Relaxed surfaces of GaSiO3 (C2/c)

Miller indices refer to the conventional cell with roughly a = 9.8 Å, b = 8.9 Å, c = 5.3 Å, beta = 106.5°. A slab's termination, or an adsorbate's site, needn't be the most stable one. Unless it was free, the lattice is the bulk crystal's, which may come from another functional.

A (100) slab (12 Ga, 36 O and 12 Si atoms), relaxed in r2SCAN:
60
Lattice="5.3562 0 0 0 8.96 0 0 0 29.8574" pbc="T T F"
O 4.197 0.068 7.195
O 1.519 8.892 7.195
O 0.257 2.272 7.593
O 2.935 6.688 7.593
Si 0.218 0.688 7.806
Si 2.896 8.271 7.806
Ga 0.913 3.817 8.313
Ga 3.591 5.143 8.313
O 0.177 0.362 9.428
O 2.855 8.598 9.428
Ga 4.003 0.683 10.633
Ga 1.325 8.277 10.633
O 2.243 0.706 11.525
O 4.484 2.236 11.505
O 1.806 6.724 11.505
O 4.921 8.254 11.525
O 2.992 4.419 11.588
O 0.314 4.541 11.588
Si 4.363 3.72 12.117
Si 1.685 5.24 12.117
Si 2.246 0.814 13.152
Si 4.924 8.146 13.152
O 3.655 0.124 13.612
O 0.977 8.836 13.612
O 2.097 2.302 13.687
O 4.775 6.658 13.687
O 4.358 3.896 13.798
O 1.68 5.064 13.798
Ga 0.019 2.028 14.929
Ga 2.697 3.629 14.929
Ga 0.019 5.331 14.929
Ga 2.697 6.932 14.929
O 1.036 3.896 16.059
O 3.714 5.064 16.059
O 1.739 0.124 16.246
O 3.297 2.302 16.17
O 0.619 6.658 16.17
O 4.418 8.836 16.246
Si 3.148 0.814 16.705
Si 0.47 8.146 16.705
Si 1.031 3.72 17.74
Si 3.709 5.24 17.74
O 3.151 0.706 18.333
O 2.402 4.419 18.269
O 5.08 4.541 18.269
O 0.473 8.254 18.333
O 0.91 2.236 18.353
O 3.588 6.724 18.353
Ga 1.391 0.683 19.224
Ga 4.069 8.277 19.224
O 5.217 0.362 20.43
O 2.539 8.598 20.43
Ga 4.481 3.817 21.544
Ga 1.803 5.143 21.544
Si 5.176 0.688 22.052
Si 2.498 8.271 22.052
O 5.137 2.272 22.264
O 2.459 6.688 22.264
O 1.197 0.068 22.663
O 3.875 8.892 22.663

A (021) slab (16 Ga, 48 O and 16 Si atoms), relaxed in r2SCAN:
80
Lattice="7.5979 0 0 3.3224 8.7055 0 0 0 27.4652" pbc="T T F"
Ga 7.023 0.919 6.601
O 10.048 7.854 7.038
Ga 3.005 3.482 7.131
O 5.56 7.638 7.719
O 6.558 4.693 7.913
O 3.529 5.57 7.987
Ga 5.28 5.897 8.001
Si 10.121 6.876 8.286
O 8.952 3.553 8.557
O 8.665 6.152 8.556
Si 7.891 4.746 8.829
O 4.213 0.211 8.853
O 3.898 2.801 9.029
Si 6.029 8.364 9.072
Si 4.813 1.559 9.549
O 6.403 1.59 9.451
O 1.776 0.909 9.56
O 3.016 7.596 9.67
Ga 2.28 2.87 10.05
O 5.965 7.179 10.222
O 7.4 4.679 10.395
Ga 7.689 0.595 10.459
Ga 8.707 7.163 10.923
O 4.306 1.436 11.142
O 2.678 4.367 11.096
O 8.416 2.429 11.268
Si 7.493 3.726 11.706
Si 5.603 7.048 11.84
O 4.796 5.65 12.049
O 6.528 0.436 12.084
O 6.049 3.063 12.074
O 4.536 8.275 12.094
Si 5.418 1.599 12.321
Si 3.287 5.122 12.351
O 6.91 7.131 12.767
O 10.001 6.43 12.858
O 7.916 4.514 13.045
Ga 2.151 1.465 13.05
Ga 3.213 8.124 13.587
O 3.32 4.147 13.671
O 4.781 1.503 13.794
Ga 8.211 6.232 13.878
O 7.783 1.136 14.42
Ga 5.951 4.185 14.415
O 9.021 7.926 14.607
O 4.514 7.225 14.699
Si 4.815 0.528 15.114
Si 2.683 4.051 15.144
O 3.306 0 15.417
O 2.053 2.587 15.392
O 9.172 5.214 15.381
O 6.888 6.081 15.372
Si 5.821 7.308 15.626
Si 8.206 1.924 15.759
O 7.284 3.221 16.197
O 3.796 4.214 16.323
O 5.423 1.283 16.369
Ga 10.315 7.193 16.542
Ga 8.011 5.055 17.006
O 0.701 0.971 17.07
O 5.46 7.176 17.243
Ga 5.821 2.78 17.415
O 8.408 6.759 17.796
Si 3.289 4.091 17.917
O 6.326 4.741 17.905
O 1.699 4.06 18.014
O 4.203 2.849 18.437
Si 5.396 5.991 18.394
Si 7.809 0.904 18.636
O 3.889 5.439 18.612
O 6.748 2.097 18.908
O 10.357 8.203 18.909
Si 8.901 7.479 19.179
O 4.573 0.08 19.478
Ga 6.144 8.458 19.464
O 1.543 0.957 19.552
O 5.865 6.718 19.746
Ga 5.097 2.168 20.334
O 8.974 6.502 20.427
Ga 8.676 4.731 20.864
